Relaxed crystal structures

SrBi2Te4 (R-3m), relaxed in PBE:
{"group": "R-3m", "cell": {"a": 4.532, "c": 44.11}, "sites": [["Sr", "3a", 0, 0, 0], ["Te", "6c", 0, 0, 0.1301], ["Bi", "6c", 0, 0, 0.4258], ["Te", "6c", 0, 0, 0.2871]]}

PbBi2Se4 (R-3m), relaxed in PBE:
{"group": "R-3m", "cell": {"a": 4.241, "c": 42.325}, "sites": [["Pb", "3a", 0, 0, 0], ["Se", "6c", 0, 0, 0.1259], ["Bi", "6c", 0, 0, 0.4232], ["Se", "6c", 0, 0, 0.2892]]}

CaY2Te4 (R-3m), relaxed in PBE:
{"group": "R-3m", "cell": {"a": 4.425, "c": 44.237}, "sites": [["Ca", "3a", 0, 0, 0], ["Te", "6c", 0, 0, 0.1227], ["Y", "6c", 0, 0, 0.4209], ["Te", "6c", 0, 0, 0.2908]]}

CaY2As2Br2 (R-3m), relaxed in PBE:
{"group": "R-3m", "cell": {"a": 4.167, "c": 42.822}, "sites": [["Ca", "3a", 0, 0, 0], ["Br", "6c", 0, 0, 0.1187], ["Y", "6c", 0, 0, 0.4105], ["As", "6c", 0, 0, 0.2907]]}

CaY2Te2S2 (R-3m), relaxed in PBE:
{"group": "R-3m", "cell": {"a": 4.152, "c": 41.329}, "sites": [["Ca", "3a", 0, 0, 0], ["Te", "6c", 0, 0, 0.1225], ["Y", "6c", 0, 0, 0.4141], ["S", "6c", 0, 0, 0.2943]]}

Hf2N2Se (P-3m1), relaxed in PBE:
{"group": "P-3m1", "cell": {"a": 3.628, "c": 6.67}, "sites": [["Se", "1a", 0, 0, 0], ["Hf", "2d", "1/3", "2/3", 0.3052], ["N", "2d", "1/3", "2/3", 0.6312]]}

MgHf2N2Se2 (R-3m), relaxed in PBE:
{"group": "R-3m", "cell": {"a": 3.68, "c": 29.615}, "sites": [["Mg", "3a", 0, 0, 0], ["N", "6c", 0, 0, 0.1373], ["Hf", "6c", 0, 0, 0.2099], ["Se", "6c", 0, 0, 0.3886]]}

CaHf2N2Se2 (R-3m), relaxed in PBE:
{"group": "R-3m", "cell": {"a": 3.736, "c": 30.731}, "sites": [["Ca", "3a", 0, 0, 0], ["N", "6c", 0, 0, 0.1386], ["Hf", "6c", 0, 0, 0.2078], ["Se", "6c", 0, 0, 0.3945]]}

Hf3N4 (R-3m), relaxed in PBE:
{"group": "R-3m", "cell": {"a": 3.414, "c": 25.354}, "sites": [["Hf", "3a", 0, 0, 0], ["N", "6c", 0, 0, 0.1323], ["Hf", "6c", 0, 0, 0.222], ["N", "6c", 0, 0, 0.3781]]}

Hf2ZrN4 (R-3m), relaxed in PBE:
{"group": "R-3m", "cell": {"a": 3.428, "c": 25.28}, "sites": [["Zr", "3a", 0, 0, 0], ["N", "6c", 0, 0, 0.1322], ["Hf", "6c", 0, 0, 0.2219], ["N", "6c", 0, 0, 0.3786]]}

Hf2GeN2S2 (R-3m), relaxed in PBE:
{"group": "R-3m", "cell": {"a": 3.645, "c": 29.062}, "sites": [["Ge", "3a", 0, 0, 0], ["N", "6c", 0, 0, 0.1368], ["Hf", "6c", 0, 0, 0.2112], ["S", "6c", 0, 0, 0.3902]]}

CaSc2Te4 (R-3m), relaxed in PBE:
{"group": "R-3m", "cell": {"a": 4.246, "c": 43.086}, "sites": [["Ca", "3a", 0, 0, 0], ["Te", "6c", 0, 0, 0.123], ["Sc", "6c", 0, 0, 0.422], ["Te", "6c", 0, 0, 0.2878]]}

Ba2Mg2Sb2Se (R-3m), relaxed in PBE:
{"group": "R-3m", "cell": {"a": 4.785, "c": 36.034}, "sites": [["Se", "3a", 0, 0, 0], ["Mg", "6c", 0, 0, 0.1386], ["Sb", "6c", 0, 0, 0.2196], ["Ba", "6c", 0, 0, 0.3858]]}

Ba2Cd2As2Se (R-3m), relaxed in PBE:
{"group": "R-3m", "cell": {"a": 4.613, "c": 34.894}, "sites": [["Se", "3a", 0, 0, 0], ["Cd", "6c", 0, 0, 0.1378], ["As", "6c", 0, 0, 0.2193], ["Ba", "6c", 0, 0, 0.3893]]}
